Relaxed point defects in La2CuSb4 (P-4m2)

Each is one defect in a periodic cell, named by the atoms that it adds and removes. Nearby atoms may have rearranged, and its site needn't be the most stable one. Unless it was free, the lattice is the bulk crystal's, which may come from another functional.

One La vacancy (Cu8La15Sb32), relaxed in r2SCAN:
55
Lattice="-8.8615 -8.8615 0 0 8.8615 9.99 -17.723 17.723 19.9801" pbc="T T T"
Sb -6.652 -4.512 1.268
La -4.431 -2.215 2.356
Sb -2.202 2.215 4.938
Sb -11.075 -2.218 4.999
Sb -8.862 -0.014 4.987
Sb -6.646 2.215 4.996
Sb -4.442 4.437 5.007
La -11.07 0.011 7.636
La -6.653 4.42 7.636
Sb -8.862 2.215 8.622
Sb -4.431 6.646 8.706
Cu -13.3 0.001 9.986
Cu -8.862 0.05 10.009
Cu -8.862 4.381 10.009
Cu -8.862 8.852 9.989
Sb -11.071 4.349 11.258
Sb -15.513 4.451 11.299
Sb -11.071 8.841 11.299
Sb -6.652 8.841 11.299
Sb -2.209 8.943 11.258
La -17.723 2.215 12.345
La -13.292 6.646 12.346
La -8.862 6.58 12.345
La -13.313 2.215 12.362
Sb -17.723 4.445 14.977
Sb -19.937 6.648 14.989
Sb -15.509 6.648 14.989
Sb -13.282 8.856 14.997
Sb -11.077 11.077 14.986
Sb -13.282 13.298 14.997
La -19.918 8.869 17.609
La -15.528 8.869 17.609
La -15.528 13.284 17.609
La -11.07 13.282 17.626
Sb -17.723 11.077 18.681
Sb -13.303 11.077 18.659
Sb -13.292 15.508 18.696
Sb -8.862 15.491 18.684
Cu -22.146 8.863 19.976
Cu -22.146 13.291 19.976
Cu -17.723 13.302 19.979
Cu -13.3 13.291 19.976
Sb -15.514 17.805 21.248
Sb -19.933 13.312 21.289
La -17.723 15.574 22.335
La -22.133 11.077 22.352
Sb -17.723 17.77 24.94
Sb -15.521 19.938 24.918
Sb -17.723 22.107 24.94
Sb -24.371 15.505 24.979
Sb -22.165 17.717 24.987
La -24.376 17.734 27.616
La -19.918 22.146 27.599
Sb -22.143 19.938 28.649
Sb -17.723 24.386 28.674

One Cu vacancy (Cu7La16Sb32), relaxed in r2SCAN:
55
Lattice="-8.8615 -8.8615 0 0 8.8615 9.99 -17.723 17.723 19.9801" pbc="T T T"
Cu -4.431 -4.431 0
Sb -6.646 -4.423 1.315
La -8.862 -6.683 2.3
La -4.425 -2.202 2.354
Sb -11.072 -2.212 5.01
Sb -8.862 0 5.005
Sb -4.464 0 5.018
Sb -6.651 2.212 5.01
Sb -2.212 2.21 4.98
Sb -4.431 4.431 4.995
La -6.659 4.425 7.636
La -11.04 0 7.69
Sb -4.438 6.646 8.675
Sb -8.862 2.204 8.752
Cu -13.292 4.431 9.99
Cu -8.862 4.436 9.983
Cu -8.862 8.862 9.99
Cu -4.436 8.862 9.998
Sb -2.204 8.862 11.228
Sb -15.508 4.423 11.305
Sb -11.077 4.438 11.305
Sb -11.073 8.862 11.293
Sb -6.65 8.862 11.293
La -13.287 2.202 12.344
La -13.298 6.659 12.344
La -17.723 2.221 12.351
La -8.862 6.641 12.351
Sb -17.723 4.464 14.962
Sb -15.511 6.651 14.97
Sb -13.259 8.862 15.008
Sb -11.072 11.074 15
Sb -13.292 13.292 14.985
La -19.944 8.862 17.619
La -15.502 8.862 17.619
La -15.521 13.298 17.626
La -11.064 13.287 17.626
Sb -17.723 11.073 18.677
Sb -13.3 11.077 18.665
Sb -17.723 15.519 18.742
Sb -13.285 15.508 18.665
Sb -8.862 15.512 18.677
Cu -17.723 13.287 19.973
Cu -13.287 17.723 19.988
Sb -15.519 17.723 21.218
Sb -19.938 13.285 21.296
La -22.16 11.064 22.334
La -17.723 15.545 22.28
Sb -24.374 15.511 24.99
Sb -19.935 15.513 24.96
Sb -17.723 17.723 24.965
Sb -15.511 19.933 24.96
Sb -17.723 22.12 24.952
La -19.925 22.16 27.616
La -24.406 17.723 27.67
Sb -22.146 19.938 28.655

One Sb vacancy (Cu8La16Sb31), relaxed in r2SCAN:
55
Lattice="-8.8615 -8.8615 0 0 8.8615 9.99 -17.723 17.723 19.9801" pbc="T T T"
Sb -6.646 -4.476 1.349
Sb -2.222 0.002 1.305
La -8.915 -6.646 2.383
La -4.427 -2.219 2.36
Sb -11.077 -2.215 4.995
Sb -6.646 -2.229 4.982
Sb -8.855 0.006 4.995
Sb -4.437 0.006 4.995
Sb -6.646 2.215 4.995
Sb -4.437 4.424 4.995
La -11.08 -0.004 7.631
La -6.646 4.428 7.641
Sb -8.867 2.215 8.692
Sb -4.433 6.64 8.685
Cu -13.297 0.009 9.974
Cu -8.852 4.426 10.006
Sb -15.508 4.436 11.288
Sb -11.083 4.429 11.295
Sb -11.07 8.864 11.295
Sb -6.646 8.856 11.288
La -17.72 2.215 12.339
La -13.295 2.215 12.339
La -13.289 6.649 12.35
La -8.865 6.643 12.35
Sb -19.938 6.646 14.985
Sb -15.508 6.66 14.972
Sb -17.718 8.866 14.985
Sb -13.297 8.866 14.985
Sb -11.09 11.077 14.998
Sb -13.297 13.288 14.985
Sb -8.855 13.286 14.985
La -15.508 8.808 17.597
La -19.935 8.858 17.621
La -15.508 13.345 17.597
La -11.08 13.296 17.621
Sb -17.678 11.077 18.631
Sb -13.338 11.077 18.631
Sb -13.294 15.514 18.675
Sb -8.859 15.501 18.675
Cu -17.718 8.871 19.964
Cu -22.163 13.287 19.996
Cu -17.718 13.283 19.964
Cu -13.297 13.283 19.964
Cu -17.714 17.728 19.996
Cu -13.302 17.728 19.996
Sb -19.932 13.29 21.285
Sb -15.508 17.768 21.329
La -17.727 15.511 22.34
La -22.101 11.077 22.363
Sb -19.925 19.938 24.988
Sb -17.718 22.149 24.975
La -24.369 17.726 27.621
La -19.935 22.157 27.611
Sb -22.149 19.938 28.672
Sb -17.721 24.376 28.665
